Relaxed crystal structures

TlMn2F5 (Cmmm), relaxed in r2SCAN+U:
{"group": "Cmmm", "cell": {"a": 4.277, "b": 13.409, "c": 4.126}, "sites": [["Tl", "2c", 0.5, 0, 0.5], ["Mn", "4i", 0, 0.1584, 0], ["F", "2a", 0, 0, 0], ["F", "4i", 0, 0.321, 0], ["F", "4j", 0, 0.1452, 0.5]]}
